Relaxed structures: SrH4O2Br2

In SrH4O2Br2, every Sr atom was replaced by Ca, Ba or Pb. Each began in the structure of SrH4O2Br2, and the atoms and the lattice relaxed within its symmetry.

SrH4O2Br2 (C2/m), relaxed in SG4 (VASP):
{"group": "C2/m", "cell": {"a": 9.838, "b": 9.375, "c": 4.561, "beta": 114.76}, "sites": [["Br", "4i", 0.2287, 0, 0.7056], ["H", "8j", 0.087, 0.3278, 0.0976], ["O", "4g", 0, 0.2638, 0], ["Sr", "2a", 0, 0, 0]]}

CaH4O2Br2 (C2/m), relaxed in SG4 (VASP):
{"group": "C2/m", "cell": {"a": 9.563, "b": 9.093, "c": 4.255, "beta": 113.72}, "sites": [["Br", "4i", 0.2269, 0, 0.7035], ["Ca", "2a", 0, 0, 0], ["H", "8j", 0.0891, 0.3191, 0.0999], ["O", "4g", 0, 0.2534, 0]]}

BaH4O2Br2 (C2/m), relaxed in PBEsol (VASP) (doubtful):
{"group": "C2/m", "cell": {"a": 10.021, "b": 9.564, "c": 4.877, "beta": 115.57}, "sites": [["Ba", "2a", 0, 0, 0], ["Br", "4i", 0.2311, 0, 0.7038], ["H", "8j", 0.0862, 0.3374, 0.098], ["O", "4g", 0, 0.2741, 0]]}

BaH4O2Br2 (C2/m), relaxed in SG4 (VASP):
{"group": "C2/m", "cell": {"a": 10.128, "b": 9.635, "c": 4.91, "beta": 116.29}, "sites": [["Ba", "2a", 0, 0, 0], ["Br", "4i", 0.2295, 0, 0.7089], ["H", "8j", 0.0856, 0.3365, 0.0947], ["O", "4g", 0, 0.274, 0]]}

PbH4O2Br2 (C2/m), relaxed in SG4 (VASP):
{"group": "C2/m", "cell": {"a": 9.825, "b": 9.549, "c": 4.4, "beta": 113.75}, "sites": [["Br", "4i", 0.2318, 0, 0.7073], ["H", "8j", 0.0871, 0.3259, 0.0972], ["O", "4g", 0, 0.264, 0], ["Pb", "2a", 0, 0, 0]]}

BaH4O2Br2 (C2/m), held on the lattice of SrH4O2Br2, relaxed in PBEsol (VASP) (doubtful):
{"group": "C2/m", "cell": {"a": 9.698, "b": 9.302, "c": 4.519, "beta": 113.56}, "sites": [["Ba", "2a", 0, 0, 0], ["Br", "4i", 0.241, 0, 0.7009], ["H", "8j", 0.0871, 0.3395, 0.1042], ["O", "4g", 0, 0.2743, 0]]}

BaH4O2Br2 (C2/m), held on the lattice of SrH4O2Br2, relaxed in SG4 (VASP):
{"group": "C2/m", "cell": {"a": 9.773, "b": 9.377, "c": 4.566, "beta": 114.21}, "sites": [["Ba", "2a", 0, 0, 0], ["Br", "4i", 0.2395, 0, 0.7058], ["H", "8j", 0.0868, 0.3384, 0.1011], ["O", "4g", 0, 0.2741, 0]]}
